Relaxed surfaces of Zr5Sc5Ga6 (Amm2)

Miller indices refer to the conventional cell with roughly a = 5.9 Å, b = 13.9 Å, c = 8.1 Å. A slab's termination, or an adsorbate's site, needn't be the most stable one. Unless it was free, the lattice is the bulk crystal's, which may come from another functional.

A (231) slab (30 Ga, 25 Sc and 25 Zr atoms), relaxed in r2SCAN with the first 22 atoms held:
80
Lattice="10.0074 0 0 -0.0378 13.9136 0 0 0 25.9654" pbc="T T F"
Sc 7.126 6.989 11.226
Sc 7.127 10.329 11.219
Ga 2.03 8.666 11.291
Ga 5.71 1.702 12.283
Zr 0.607 0.055 12.36
Sc 0.602 3.376 12.357
Ga 5.087 5.921 12.735
Ga 5.059 11.427 12.745
Sc 4.805 8.652 12.938
Zr 7.251 4.032 12.993
Zr 2.244 6.345 12.981
Sc 9.67 8.678 13.04
Zr 2.224 10.989 12.987
Zr 7.234 13.302 12.987
Ga 9.412 5.918 13.236
Ga 9.409 11.447 13.228
Sc 3.908 0.037 13.618
Sc 3.909 3.377 13.61
Ga 8.82 1.714 13.682
Ga 2.455 8.664 14.674
Sc 7.353 10.338 14.749
Zr 7.359 7.017 14.752
Ga 2.616 1.723 7.865
Sc 7.263 3.376 7.919
Zr 3.745 13.129 8.042
Zr 7.211 13.892 8.003
Zr 3.792 4.227 8.059
Zr 8.797 6.256 8.192
Zr 8.683 11.128 8.227
Ga 1.575 11.473 8.237
Ga 1.659 5.894 8.276
Ga 6.053 5.858 8.535
Sc 6.071 8.635 8.463
Sc 1.603 8.667 8.484
Ga 5.963 11.447 8.475
Ga 5.152 1.717 8.677
Sc 0.482 3.394 8.929
Sc 0.499 0.047 8.951
Ga 8.792 8.667 9.549
Zr 3.888 6.955 10.093
Sc 3.854 10.366 10.073
Ga 8.255 4.479 10.317
Ga 8.322 12.886 10.387
Sc 8.115 1.686 10.642
Zr 5.356 3.954 10.606
Zr 5.393 13.386 10.555
Sc 2.853 1.715 10.667
Ga 2.53 4.534 10.683
Zr 0.32 6.476 10.668
Zr 0.33 10.851 10.663
Ga 2.524 12.823 10.692
Ga 1.824 12.875 15.094
Ga 1.889 4.478 15.17
Sc 1.627 1.693 15.269
Zr 4.104 6.296 15.342
Sc 6.397 1.718 15.367
Zr 9.133 3.909 15.397
Zr 4.042 11.073 15.365
Zr 9.06 13.438 15.391
Ga 6.285 4.497 15.711
Ga 6.217 12.879 15.667
Sc 0.618 6.934 15.848
Sc 0.62 10.404 15.843
Ga 5.596 8.701 16.181
Zr 4.02 0.005 17.053
Sc 4.023 3.378 17.061
Ga 9.422 1.701 17.362
Ga 8.46 5.881 17.399
Sc 3.065 8.691 17.538
Sc 8.252 8.671 17.451
Ga 8.485 11.468 17.459
Zr 0.833 4.297 17.822
Zr 5.765 6.424 17.767
Zr 5.787 11.013 17.763
Zr 0.871 13.064 17.759
Ga 3.019 5.935 17.966
Ga 3.052 11.442 18.034
Sc 7.255 0.01 18.081
Ga 1.942 1.73 18.092
Sc 7.316 3.414 18.069

A (011) slab (12 Ga, 10 Sc and 10 Zr atoms), relaxed in r2SCAN with the first 12 atoms held:
32
Lattice="5.947 0 0 0 8.0487 0 0 0 27.2585" pbc="T T F"
Ga 2.973 3.448 11.707
Ga 0 6.659 11.688
Zr 1.483 1.024 12.146
Zr 4.464 1.024 12.146
Sc 0 4.103 12.8
Sc 2.973 6.019 12.802
Ga 2.973 0.21 14.474
Ga 0 1.879 14.465
Sc 2.973 3.132 14.483
Sc 0 6.984 14.457
Zr 0 4.11 16.121
Sc 2.973 6.018 16.142
Sc 0 3.163 7.517
Sc 2.973 6.884 7.541
Ga 2.973 4.017 7.56
Ga 0 6.072 7.552
Zr 0 0.03 9.267
Sc 2.973 1.996 9.275
Zr 1.483 5.039 9.783
Zr 4.464 5.039 9.783
Ga 0 2.592 10.175
Ga 2.973 7.507 10.175
Zr 1.48 1.068 16.849
Zr 4.467 1.068 16.849
Ga 2.973 3.498 17.143
Ga 0 6.654 17.147
Ga 0 2.612 18.886
Ga 2.973 7.524 18.899
Zr 1.483 5.069 18.964
Zr 4.464 5.069 18.964
Sc 2.973 2.147 19.561
Sc 0 7.994 19.562

A (101) slab (30 Ga, 25 Sc and 25 Zr atoms), relaxed in r2SCAN with the first 22 atoms held:
80
Lattice="9.9885 0 0 0 13.9543 0 0 0 25.9617" pbc="T T F"
Sc 2.652 5.316 11.222
Sc 2.652 8.638 11.222
Ga 7.547 6.977 11.295
Ga 1.226 0 12.278
Sc 6.085 1.664 12.378
Sc 6.085 12.29 12.378
Ga 0.601 4.218 12.741
Ga 0.601 9.737 12.741
Zr 0.341 6.977 12.934
Zr 2.757 2.32 12.989
Zr 7.756 4.657 12.995
Sc 5.188 6.977 13.043
Zr 7.756 9.297 12.995
Zr 2.757 11.634 12.989
Ga 4.921 4.202 13.241
Ga 4.921 9.752 13.241
Sc 9.416 1.661 13.611
Sc 9.416 12.293 13.611
Ga 4.323 0 13.684
Ga 7.991 6.977 14.667
Sc 2.861 5.313 14.767
Sc 2.861 8.642 14.767
Ga 8.148 0 7.898
Sc 2.721 1.716 7.927
Ga 6.965 4.273 7.944
Ga 6.965 9.681 7.944
Sc 2.721 12.238 7.927
Zr 9.123 2.599 8.206
Zr 4.227 4.728 8.187
Zr 4.227 9.227 8.187
Zr 9.123 11.355 8.206
Ga 1.547 4.173 8.536
Sc 1.659 6.977 8.51
Zr 6.989 6.977 8.475
Ga 1.547 9.781 8.536
Ga 0.643 0 8.674
Sc 5.994 1.698 8.913
Sc 5.994 12.256 8.913
Ga 4.421 6.977 9.78
Sc 9.357 5.271 10.116
Sc 9.357 8.683 10.116
Ga 3.759 2.791 10.271
Ga 3.759 11.163 10.271
Zr 3.596 0 10.581
Zr 0.893 2.229 10.601
Zr 5.946 4.617 10.61
Zr 5.946 9.338 10.61
Zr 0.893 11.725 10.601
Sc 8.381 0 10.728
Ga 8.121 2.778 10.847
Ga 8.121 11.177 10.847
Ga 7.42 2.787 15.179
Ga 7.42 11.167 15.179
Zr 7.113 0 15.262
Zr 9.632 4.627 15.32
Zr 9.632 9.327 15.32
Sc 1.946 0 15.403
Zr 4.666 2.217 15.393
Zr 4.666 11.737 15.393
Ga 1.78 2.781 15.727
Ga 1.78 11.173 15.727
Sc 6.151 5.268 15.891
Sc 6.151 8.687 15.891
Ga 1.122 6.977 16.093
Sc 9.473 1.669 17.032
Sc 9.473 12.285 17.032
Ga 4.899 0 17.294
Ga 4.016 4.193 17.461
Zr 3.753 6.977 17.456
Sc 8.606 6.977 17.534
Ga 4.016 9.762 17.461
Zr 6.374 2.578 17.838
Zr 1.335 4.783 17.762
Zr 1.335 9.171 17.762
Zr 6.374 11.377 17.838
Ga 8.548 4.228 17.942
Ga 8.548 9.726 17.942
Ga 7.388 0 18.118
Sc 2.84 1.721 18.071
Sc 2.84 12.233 18.071

A (010) slab (12 Ga, 10 Sc and 10 Zr atoms), relaxed in r2SCAN with the first 12 atoms held:
32
Lattice="5.947 0 0 0 8.0252 0 0 0 27.2931" pbc="T T F"
Sc 2.973 4.976 11.151
Sc 0 6.918 11.155
Ga 0 1.131 12.816
Ga 2.973 2.783 12.816
Zr 0 4.043 12.816
Sc 2.973 7.872 12.816
Sc 2.973 4.976 14.48
Sc 0 6.918 14.477
Zr 1.483 1.938 15.136
Zr 4.464 1.938 15.136
Ga 0 4.366 15.575
Ga 2.973 7.539 15.591
Sc 2.973 0.845 7.693
Sc 0 3.054 7.692
Zr 1.489 5.969 8.305
Zr 4.458 5.969 8.305
Ga 0 0.392 8.355
Ga 2.973 3.509 8.368
Ga 0 4.386 10.117
Ga 2.973 7.529 10.121
Zr 1.478 1.938 10.413
Zr 4.469 1.938 10.413
Ga 0 0.386 17.114
Ga 2.973 3.5 17.131
Zr 1.483 5.966 17.489
Zr 4.464 5.966 17.489
Sc 2.973 0.929 18.012
Sc 0 2.919 18.053
Zr 0 7.654 19.746
Sc 2.973 4.195 19.781
Ga 0 4.93 19.815
Ga 2.973 7.024 19.806

A (151) slab (30 Ga, 25 Sc and 25 Zr atoms), relaxed in r2SCAN with the first 24 atoms held:
80
Lattice="9.9885 0 0 -3.8575 13.8335 0 0 0 26.3405" pbc="T T F"
Zr 1.916 13.585 11.174
Sc 0.572 5.92 11.308
Zr 7.232 5.051 11.563
Ga 5.222 9.733 11.611
Ga 2.124 10.947 12.32
Zr 4.008 1.809 12.376
Sc 0.679 0.951 12.634
Zr 5.457 7.119 12.771
Ga 2.623 6.678 13.022
Ga -0.601 3.88 13.076
Sc 0.363 8.98 13.098
Zr -0.658 12.362 13.146
Sc 4.483 12.456 13.201
Sc 7.337 2.014 13.258
Ga 5.068 4.319 13.315
Ga -1.697 7.102 13.288
Zr 2.233 3.877 13.584
Sc 7.02 10.046 13.717
Ga 5.539 0.025 14.021
Zr 3.691 9.177 13.973
Ga 2.441 1.239 14.73
Zr 0.467 5.935 14.786
Sc 7.127 5.077 15.044
Zr 1.916 11.245 15.181
Ga 8.895 3.064 7.749
Zr 7.203 7.181 7.837
Sc 3.909 6.722 7.877
Zr -1.593 12.397 8.057
Ga 2.823 9.32 8.226
Sc 7.313 0.833 8.444
Zr 6.326 4.306 8.4
Ga -1.641 9.668 8.357
Ga 5.614 12.559 8.413
Sc 1.42 4.285 8.479
Sc 0.5 7.742 8.612
Ga 1.106 13.008 8.577
Zr 5.579 9.563 8.78
Sc 3.936 1.862 8.888
Zr 0.78 1.112 9.001
Ga -1.13 5.414 9.132
Zr 3.545 11.421 9.931
Ga 5.57 6.899 9.995
Sc 0.323 10.706 10.164
Ga 6.033 2.638 10.537
Zr 8.95 2.831 10.532
Ga -0.917 13.537 10.542
Sc 3.876 4.864 10.691
Zr 2.864 8.239 10.738
Ga 8.691 0.013 10.8
Sc -2.01 8.369 10.81
Ga 1.832 2.989 10.865
Sc -3.009 11.736 10.857
Ga 5.865 7.993 15.476
Ga -1.015 10.974 15.545
Sc -3.128 13.081 15.505
Zr -0.285 2.61 15.553
Sc 4.802 2.732 15.581
Sc 3.817 6.134 15.661
Zr -1.27 8.145 15.833
Ga 1.657 8.377 15.814
Ga 4.749 11.256 15.812
Sc 7.355 0.309 16.193
Ga 2.111 4.093 16.361
Zr 0.297 13.385 16.431
Ga -1.176 5.554 17.222
Zr 6.888 9.848 17.394
Sc 3.783 9.116 17.465
Zr 2.094 1.413 17.586
Sc 7.185 3.272 17.769
Zr 6.262 6.722 17.832
Ga 2.716 11.816 17.775
Sc 0.348 10.175 17.907
Ga -1.789 12.262 17.95
Ga 9.293 1.281 18.021
Sc 1.335 6.718 17.957
Ga 4.892 1.672 18.082
Zr 5.414 12.403 18.271
Sc 3.88 4.286 18.433
Zr 0.484 3.714 18.474
Ga -1.31 7.936 18.641

A (131) slab (24 Ga, 20 Sc and 20 Zr atoms), relaxed in r2SCAN with the first 23 atoms held:
64
Lattice="9.9885 0 0 -0.3168 10.0024 0 0 0 27.4742" pbc="T T F"
Sc 7.337 0.188 11.785
Ga 5.222 8.076 12.046
Ga 9.387 2.043 12.058
Ga 5.068 2.411 12.396
Zr 5.457 5.26 12.542
Zr 2.233 1.918 12.551
Ga 2.623 4.772 12.68
Ga 8.292 5.119 13.04
Ga 2.124 9.084 13.026
Sc 0.363 6.987 13.308
Sc 4.8 0.334 14.246
Zr 9.647 0.256 14.17
Zr 0.467 3.625 14.213
Zr 3.691 6.968 14.204
Sc 7.02 7.872 14.166
Sc 7.127 2.73 14.256
Sc 3.796 3.611 15.118
Ga 1.998 1.498 15.379
Ga 5.847 5.466 15.391
Ga 1.527 5.835 15.729
Zr 8.68 5.342 15.883
Zr 1.916 8.684 15.875
Ga 9.071 8.195 16.013
Sc 3.892 1.245 7.709
Sc 1.436 3.465 7.719
Sc 3.9 6.049 7.703
Zr 1.031 0.123 7.767
Zr 6.212 3.728 7.785
Zr 7.2 6.481 7.757
Ga 8.883 4.427 8.513
Ga 2.829 8.55 8.533
Sc 0.575 6.774 8.621
Ga 8.484 8.777 8.746
Zr 8.873 1.58 9.271
Zr 5.699 8.626 9.267
Ga 5.976 1.525 9.431
Ga 1.774 1.773 9.792
Ga 5.556 5.75 9.802
Sc 3.846 3.615 10.045
Zr 3.931 0.113 10.82
Zr 7.29 3.624 10.796
Sc 0.578 4.411 10.834
Zr 2.909 6.846 10.843
Sc 7.984 6.932 10.909
Sc 0.323 9.341 10.912
Ga 8.872 2.548 16.359
Ga 4.695 8.582 16.384
Sc 7.103 0.438 16.567
Zr 0.268 0.37 17.508
Sc 3.869 1.221 17.457
Sc 1.333 3.604 17.504
Zr 6.216 3.633 17.469
Sc 3.766 6.056 17.496
Zr 6.901 7.255 17.504
Sc 0.229 7.076 18.35
Ga 8.281 5.102 18.743
Ga 2.136 9.084 18.767
Zr 8.716 2.421 19.147
Ga 7.659 9.56 19.119
Ga 6.111 1.319 19.248
Zr 4.808 8.679 19.189
Ga 1.753 1.714 19.419
Ga 5.636 5.739 19.446
Sc 4.152 3.295 19.783

A (211) slab (24 Ga, 20 Sc and 20 Zr atoms), relaxed in r2SCAN with the first 28 atoms held:
64
Lattice="8.0487 0 0 0.047 15.1312 0 0 0 25.3754" pbc="T T F"
Sc 2.077 0.186 10.672
Sc 8.04 7.753 10.671
Zr 3.045 3.502 10.875
Zr 7.093 11.064 10.868
Ga 2.216 6.222 11.326
Sc 5.16 6.229 11.322
Sc 5.01 13.771 11.332
Ga 7.933 13.779 11.329
Zr 7.072 1.375 11.785
Zr 3.071 8.937 11.777
Zr 8.034 4.699 11.976
Sc 2.125 12.245 11.985
Ga 5.48 3.692 12.407
Ga 4.661 11.26 12.406
Ga 1.436 2.378 12.968
Ga 0.647 9.926 12.976
Sc 3.992 1.356 13.405
Sc 6.125 8.92 13.406
Zr 3.045 4.667 13.603
Zr 7.093 12.236 13.61
Sc 0.963 7.374 14.067
Ga 3.885 7.382 14.063
Sc 1.159 14.964 14.056
Ga 6.264 14.956 14.06
Zr 7.072 2.54 14.512
Zr 3.071 10.109 14.519
Sc 6.126 5.848 14.719
Zr 4.033 13.433 14.711
Ga 1.489 0.169 7.777
Ga 0.571 7.806 7.852
Zr 6.913 9.902 8.14
Zr 3.068 2.332 8.164
Sc 6.121 6.723 8.191
Sc 4.026 14.242 8.189
Ga 3.947 5.033 8.554
Ga 6.178 12.593 8.566
Sc 1.079 5.167 8.838
Sc 1.01 12.688 8.772
Zr 7.078 0.09 9.027
Zr 3.116 7.68 8.989
Sc 6.097 3.527 9.521
Ga 1.436 9.995 9.481
Zr 4.029 11.081 9.53
Ga 0.637 2.482 9.615
Ga 4.668 1.158 10.109
Ga 5.465 8.741 10.189
Ga 0.618 4.869 15.134
Ga 1.456 12.437 15.198
Ga 5.459 11.185 15.834
Sc 2.083 2.527 15.885
Ga 4.679 3.606 15.858
Sc 8.056 10.085 15.891
Zr 2.927 5.961 16.403
Zr 7.154 13.533 16.384
Sc 5.131 0.882 16.6
Sc 5.034 8.46 16.602
Ga 7.995 1.019 16.844
Ga 2.131 8.586 16.856
Zr 8.006 6.868 17.135
Zr 7.205 3.76 17.226
Zr 2.964 11.283 17.226
Sc 2.16 14.435 17.181
Ga 5.496 5.861 17.558
Ga 4.657 13.372 17.555

A (142) slab (30 Ga, 25 Sc and 25 Zr atoms), relaxed in r2SCAN with the first 24 atoms held:
80
Lattice="10.0074 0 0 3.8503 13.8219 0 0 0 26.325" pbc="T T F"
Zr 8.935 10.383 11.15
Zr 10.274 2.731 11.294
Zr 3.609 1.854 11.556
Ga 5.595 6.552 11.603
Ga 8.704 7.757 12.315
Zr 10.698 12.444 12.35
Sc 4.032 11.582 12.607
Zr 5.38 3.926 12.763
Ga 1.434 0.716 13.04
Ga 8.22 3.491 13.004
Sc 10.506 5.767 13.086
Sc 11.496 9.178 13.122
Sc 6.354 9.253 13.196
Sc 7.34 12.665 13.237
Ga 5.784 1.123 13.3
Ga 2.538 3.926 13.253
Zr 8.619 0.694 13.557
Zr 3.8 6.864 13.701
Zr 7.143 5.987 13.963
Ga 9.129 10.685 14.01
Ga 12.238 11.89 14.722
Zr 10.381 2.755 14.758
Sc 3.716 1.893 15.015
Zr 8.914 8.059 15.17
Ga 5.742 13.583 7.743
Zr 3.648 4.037 7.844
Sc 6.976 3.519 7.91
Zr 12.496 9.165 8.031
Ga 8.062 6.078 8.193
Sc 4.493 1.024 8.325
Ga 2.489 6.467 8.349
Ga 5.252 9.352 8.413
Sc 7.423 11.416 8.417
Sc 9.444 1.057 8.481
Sc 10.368 4.53 8.604
Ga 9.819 9.84 8.564
Zr 5.275 6.36 8.774
Zr 10.787 12.522 8.947
Zr 3.856 11.706 9.046
Ga 1.993 2.216 9.102
Zr 7.36 8.202 9.866
Ga 5.254 3.688 9.99
Sc 10.539 7.504 10.142
Ga 11.736 10.332 10.52
Ga 8.665 13.258 10.537
Zr 5.751 13.445 10.501
Sc 6.997 1.652 10.682
Sc 7.964 5.062 10.739
Sc 2.87 5.172 10.802
Sc 3.861 8.542 10.845
Ga 6.019 10.622 10.771
Ga 12.897 13.663 10.875
Ga 4.947 4.816 15.455
Ga 11.839 7.811 15.517
Sc 3.978 9.884 15.481
Sc 4.995 13.284 15.533
Sc 9.888 13.372 15.589
Sc 7.007 2.969 15.652
Zr 2.078 4.997 15.817
Ga 9.18 5.179 15.81
Ga 6.094 8.131 15.774
Zr 7.259 10.932 16.155
Ga 8.741 0.951 16.327
Zr 10.487 10.222 16.417
Ga 1.982 2.354 17.224
Zr 3.918 6.721 17.277
Sc 7.06 5.997 17.402
Zr 12.554 12.112 17.508
Sc 3.635 0.063 17.765
Sc 4.576 3.485 17.845
Ga 8.088 8.722 17.757
Sc 10.477 7.033 17.882
Ga 2.601 9.112 17.898
Sc 9.461 3.521 17.979
Ga 5.335 11.969 17.977
Ga 9.745 12.331 18.121
Zr 5.394 9.25 18.291
Zr 7.014 1.044 18.364
Zr 0.278 0.568 18.54
Ga 2.109 4.779 18.574

A (113) slab (30 Ga, 25 Sc and 25 Zr atoms), relaxed in r2SCAN with the first 24 atoms held:
80
Lattice="10.0074 0 0 -3.8125 13.846 0 0 0 26.3201" pbc="T T F"
Zr 8.024 1.74 11.155
Sc 2.843 7.914 11.319
Zr -0.52 7.042 11.561
Ga -2.493 11.736 11.611
Ga 4.405 12.95 12.306
Zr 6.253 3.814 12.36
Sc 2.895 2.933 12.606
Zr -2.282 9.105 12.759
Ga 4.883 8.678 13.002
Sc 5.443 0.519 13.149
Ga 1.655 5.887 13.058
Zr 2.611 10.972 13.072
Sc 0.578 0.621 13.178
Sc -0.413 4.016 13.237
Ga 7.312 6.314 13.284
Ga 0.557 9.11 13.257
Zr 4.49 5.876 13.558
Sc -0.691 12.049 13.722
Ga 7.793 2.025 14.014
Zr 5.953 11.178 13.964
Ga 4.684 3.24 14.709
Zr 2.719 7.949 14.763
Sc -0.639 7.069 15.009
Zr 4.191 13.24 15.163
Ga 1.201 4.932 7.738
Sc 6.122 8.689 7.942
Zr -0.516 9.267 7.853
Zr 4.5 0.557 8.086
Ga 5.106 11.281 8.224
Ga 0.673 11.68 8.326
Ga 1.663 0.757 8.388
Sc -1.365 6.224 8.367
Ga 7.244 1.149 8.537
Zr -0.446 2.811 8.454
Sc 3.674 6.275 8.505
Sc 2.776 9.743 8.592
Zr -2.105 11.6 8.769
Sc 6.195 3.828 8.906
Zr 3.043 3.074 9.08
Ga 1.128 7.428 9.106
Zr 5.803 13.417 9.873
Ga -2.137 8.911 9.984
Sc 2.598 12.7 10.16
Ga 5.204 1.694 10.544
Ga 8.277 4.619 10.528
Zr 1.179 4.815 10.506
Zr 6.133 6.851 10.641
Ga 0.917 2.004 10.791
Sc 5.16 10.259 10.766
Sc 0.259 10.396 10.802
Sc -0.763 13.754 10.845
Ga 4.062 5.004 10.874
Zr 2.928 1.247 15.486
Sc 1.952 4.629 15.534
Ga -1.845 9.978 15.466
Ga 1.249 13.02 15.522
Sc 7.061 4.743 15.556
Sc 6.082 8.153 15.645
Zr 1.045 10.181 15.813
Ga 3.923 10.377 15.773
Ga -2.989 13.29 15.76
Sc -0.378 2.294 16.181
Zr 6.412 1.577 16.404
Ga 4.357 6.122 16.371
Ga 1.089 7.544 17.195
Zr -0.834 11.895 17.264
Sc 6.032 11.175 17.397
Zr 4.347 3.424 17.494
Zr -0.564 5.263 17.712
Ga 8.83 -0.001 17.751
Ga 4.32 0.435 17.902
Sc -1.437 8.654 17.872
Sc 3.579 8.735 17.925
Sc 2.633 12.22 17.886
Ga 1.542 3.318 17.958
Ga 7.199 3.663 18.083
Zr 1.537 0.583 18.241
Sc 6.202 6.241 18.393
Zr 2.694 5.727 18.492
Ga 0.981 10.011 18.58

A (011) slab (12 Ga, 10 Sc and 10 Zr atoms), relaxed in r2SCAN with the first 12 atoms held:
32
Lattice="5.947 0 0 0 8.0487 0 0 0 27.275" pbc="T T F"
Sc 0 0.056 11.136
Sc 2.973 1.971 11.137
Sc 0 2.936 12.792
Ga 2.973 4.211 12.809
Ga 0 5.88 12.801
Sc 2.973 7.133 12.818
Zr 0 0.062 14.457
Sc 2.973 1.97 14.478
Zr 1.483 5.051 15.125
Zr 4.464 5.051 15.125
Ga 2.973 7.483 15.549
Ga 0 2.615 15.552
Zr 0 3.945 7.737
Sc 2.973 6.14 7.695
Zr 1.469 1.035 8.296
Zr 4.478 1.035 8.296
Ga 2.973 3.476 8.312
Ga 0 6.609 8.334
Ga 0 2.586 10.12
Ga 2.973 7.472 10.097
Zr 1.481 5.022 10.395
Zr 4.466 5.022 10.395
Ga 2.973 3.471 17.089
Ga 0 6.64 17.061
Zr 1.481 1.031 17.474
Zr 4.466 1.031 17.474
Sc 0 4.07 17.98
Sc 2.973 6.033 17.976
Ga 0 2.076 19.71
Sc 2.973 2.819 19.743
Sc 0 7.268 19.734
Ga 2.973 8.018 19.705

A (110) slab (24 Ga, 20 Sc and 20 Zr atoms), relaxed in r2SCAN with the first 28 atoms held:
64
Lattice="8.0252 0 0 0 15.1687 0 0 0 25.3821" pbc="T T F"
Sc 5.119 6.191 10.672
Sc 3.049 13.779 10.671
Zr 2.074 1.948 10.869
Zr 6.087 9.529 10.862
Ga 2.881 4.663 11.323
Zr 7.995 4.663 11.323
Sc 0.153 12.247 11.323
Ga 5.242 12.247 11.323
Zr 2.074 7.379 11.778
Zr 6.087 14.966 11.785
Sc 5.119 3.135 11.975
Sc 3.049 10.716 11.976
Ga 7.671 2.125 12.405
Ga 0.486 9.695 12.411
Ga 3.659 0.783 12.977
Ga 4.499 8.382 12.971
Sc 7.062 7.36 13.406
Sc 1.107 14.941 13.407
Zr 2.074 3.11 13.597
Zr 6.087 10.698 13.604
Ga 1.229 5.829 14.059
Sc 4.165 5.829 14.059
Zr 3.982 13.413 14.059
Ga 6.894 13.413 14.059
Zr 6.087 0.96 14.513
Zr 2.074 8.547 14.521
Sc 7.062 4.298 14.711
Sc 1.107 11.885 14.71
Ga 4.535 6.244 7.842
Ga 3.611 13.762 7.786
Zr 2.017 0.791 8.138
Zr 6.165 8.402 8.113
Sc 7.029 5.172 8.207
Sc 1.17 12.702 8.184
Ga 6.986 11.057 8.519
Ga 1.155 3.465 8.558
Sc 4.033 3.594 8.806
Zr 4.146 11.188 8.86
Zr 2.022 6.083 9.015
Zr 6.103 13.661 9.011
Sc 7.067 1.956 9.514
Ga 3.694 8.45 9.531
Sc 1.115 9.538 9.479
Ga 4.468 0.884 9.576
Ga 7.686 7.189 10.14
Ga 0.47 14.766 10.106
Ga 3.673 10.887 15.242
Ga 4.482 3.31 15.276
Ga 0.456 2.024 15.806
Sc 3.055 0.952 15.868
Sc 5.127 8.539 15.903
Ga 7.707 9.626 15.851
Zr 2.09 4.415 16.371
Zr 6.035 11.993 16.367
Zr 0.134 6.889 16.522
Sc 0.02 14.482 16.576
Ga 5.168 14.611 16.824
Ga 2.974 7.02 16.863
Zr 6.029 2.117 17.245
Sc 5.183 5.375 17.198
Sc 3.016 12.904 17.175
Zr 2.153 9.674 17.269
Ga 0.523 11.832 17.54
Ga 7.624 4.314 17.596

A (102) slab (24 Ga, 20 Sc and 20 Zr atoms), relaxed in r2SCAN with the first 23 atoms held:
64
Lattice="10.0074 0 0 0.2784 10.0035 0 0 0 27.4153" pbc="T T F"
Sc 3.121 3.035 11.752
Ga 5.189 1.176 12.028
Ga 1.32 5.154 12.028
Ga 0.839 0.816 12.35
Zr 8.024 1.307 12.511
Zr 1.53 7.985 12.511
Ga 8.696 8.457 12.644
Ga 8.218 4.143 12.995
Ga 4.37 8.099 12.995
Zr 6.423 6.247 13.263
Sc 2.895 0.498 14.205
Sc 0.578 2.88 14.205
Sc 5.443 2.972 14.152
Sc 3.122 5.358 14.152
Zr 9.766 6.262 14.178
Zr 6.531 9.588 14.178
Sc 9.873 9.602 15.078
Ga 7.793 1.717 15.354
Ga 1.934 7.743 15.354
Ga 7.591 7.382 15.676
Zr 8.004 4.548 15.837
Zr 4.769 7.874 15.837
Ga 5.162 5.02 15.97
Sc 9.63 2.019 7.724
Sc 9.985 7.225 7.719
Sc 2.287 9.57 7.724
Sc 7.5 9.78 7.719
Zr 6.792 3.149 7.751
Zr 3.337 6.702 7.751
Ga 8.93 4.706 8.508
Ga 4.952 8.795 8.508
Sc 6.636 6.454 8.616
Ga 4.583 4.457 8.751
Zr 4.629 1.667 9.241
Zr 1.795 4.581 9.241
Ga 1.75 1.702 9.428
Ga 7.525 1.469 9.767
Ga 1.678 7.481 9.767
Zr 9.882 9.61 9.998
Zr 9.695 3.095 10.791
Sc 9.018 6.396 10.827
Sc 6.644 8.837 10.827
Zr 3.364 9.605 10.791
Sc 6.388 3.897 10.905
Sc 4.073 6.277 10.905
Ga 4.665 0.657 16.348
Ga 0.786 4.645 16.348
Zr 2.901 2.821 16.518
Sc 9.685 2.017 17.366
Sc 2.286 9.626 17.366
Zr 5.988 2.868 17.497
Zr 3.034 5.906 17.497
Sc 9.814 7.155 17.478
Sc 7.425 9.611 17.478
Sc 6.358 6.184 18.287
Ga 8.243 4.142 18.717
Ga 4.37 8.124 18.717
Ga 3.727 3.625 19.109
Zr 4.541 0.794 19.152
Ga 1.881 1.829 19.223
Zr 0.92 4.517 19.152
Ga 7.597 1.541 19.383
Ga 1.752 7.551 19.383
Zr 10.205 9.925 19.582
